Relaxed crystal structures

ScFe2Ga (I4/mmm), relaxed in r2SCAN:
{"group": "I4/mmm", "cell": {"a": 3.86, "c": 7.937}, "sites": [["Sc", "2a", 0, 0, 0], ["Fe", "4d", 0, 0.5, 0.25], ["Ga", "2b", 0, 0, 0.5]]}

Sc6Fe16Ga7 (Fm-3m), relaxed in r2SCAN:
{"group": "Fm-3m", "cell": {"a": 11.979}, "sites": [["Sc", "24e", 0.2004, 0, 0], ["Ga", "4b", 0.5, 0.5, 0.5], ["Ga", "24d", 0, 0.25, 0.25], ["Fe", "32f", 0.378, 0.378, 0.378], ["Fe", "32f", 0.1747, 0.1747, 0.1747]]}

Hf6Fe16Ga7 (I4/mmm), relaxed in r2SCAN:
{"group": "I4/mmm", "cell": {"a": 8.238, "c": 12.275}, "sites": [["Hf", "4e", 0, 0, 0.3113], ["Hf", "8h", 0.2992, 0.2992, 0], ["Fe", "16n", 0, 0.2346, 0.1266], ["Fe", "16n", 0, 0.351, 0.3293], ["Ga", "2a", 0, 0, 0], ["Ga", "4c", 0, 0.5, 0], ["Ga", "8f", 0.25, 0.25, 0.25]]}

Hf6Fe15Ga8 (Fm-3m), relaxed in r2SCAN:
{"group": "Fm-3m", "cell": {"a": 11.792}, "sites": [["Hf", "24e", 0.1979, 0, 0], ["Fe", "4b", 0.5, 0.5, 0.5], ["Fe", "24d", 0, 0.25, 0.25], ["Ga", "32f", 0.3767, 0.3767, 0.3767], ["Fe", "32f", 0.1703, 0.1703, 0.1703]]}

Fe7Ga (Im-3m), relaxed in r2SCAN:
{"group": "Im-3m", "cell": {"a": 5.754}, "sites": [["Ga", "2a", 0, 0, 0], ["Fe", "6b", 0, 0.5, 0.5], ["Fe", "8c", 0.25, 0.25, 0.25]]}

Sc6Fe16Ga7Si (Fm-3m), relaxed in r2SCAN:
{"group": "Fm-3m", "cell": {"a": 12.102}, "sites": [["Sc", "24e", 0.2136, 0, 0], ["Si", "4a", 0, 0, 0], ["Ga", "4b", 0.5, 0.5, 0.5], ["Ga", "24d", 0, 0.25, 0.25], ["Fe", "32f", 0.377, 0.377, 0.377], ["Fe", "32f", 0.1762, 0.1762, 0.1762]]}

Sc6Fe16Ga7Ge (Fm-3m), relaxed in r2SCAN:
{"group": "Fm-3m", "cell": {"a": 12.113}, "sites": [["Sc", "24e", 0.2152, 0, 0], ["Ge", "4a", 0, 0, 0], ["Ga", "4b", 0.5, 0.5, 0.5], ["Ga", "24d", 0, 0.25, 0.25], ["Fe", "32f", 0.3768, 0.3768, 0.3768], ["Fe", "32f", 0.1763, 0.1763, 0.1763]]}

Sc6Fe16Ga7Sb (I4/mmm), relaxed in r2SCAN:
{"group": "I4/mmm", "cell": {"a": 8.333, "c": 13.017}, "sites": [["Sc", "4e", 0, 0, 0.2876], ["Sc", "8h", 0.2628, 0.2628, 0], ["Fe", "16n", 0, 0.2333, 0.1345], ["Fe", "16n", 0, 0.3591, 0.3291], ["Ga", "2a", 0, 0, 0], ["Ga", "4c", 0, 0.5, 0], ["Ga", "8f", 0.25, 0.25, 0.25], ["Sb", "2b", 0, 0, 0.5]]}

Sc6Fe16Ga7As (Fm-3m), relaxed in r2SCAN:
{"group": "Fm-3m", "cell": {"a": 12.115}, "sites": [["Sc", "24e", 0.2141, 0, 0], ["As", "4a", 0, 0, 0], ["Ga", "4b", 0.5, 0.5, 0.5], ["Ga", "24d", 0, 0.25, 0.25], ["Fe", "32f", 0.3774, 0.3774, 0.3774], ["Fe", "32f", 0.1767, 0.1767, 0.1767]]}

Sc6Fe17Ga6Sb (Fm-3m), relaxed in r2SCAN:
{"group": "Fm-3m", "cell": {"a": 12.152}, "sites": [["Sc", "24e", 0.2258, 0, 0], ["Sb", "4a", 0, 0, 0], ["Fe", "4b", 0.5, 0.5, 0.5], ["Ga", "24d", 0, 0.25, 0.25], ["Fe", "32f", 0.3792, 0.3792, 0.3792], ["Fe", "32f", 0.1765, 0.1765, 0.1765]]}

Sc6Fe17Ga6As (Fm-3m), relaxed in r2SCAN:
{"group": "Fm-3m", "cell": {"a": 12.079}, "sites": [["Sc", "24e", 0.2153, 0, 0], ["As", "4a", 0, 0, 0], ["Fe", "4b", 0.5, 0.5, 0.5], ["Ga", "24d", 0, 0.25, 0.25], ["Fe", "32f", 0.3806, 0.3806, 0.3806], ["Fe", "32f", 0.1767, 0.1767, 0.1767]]}
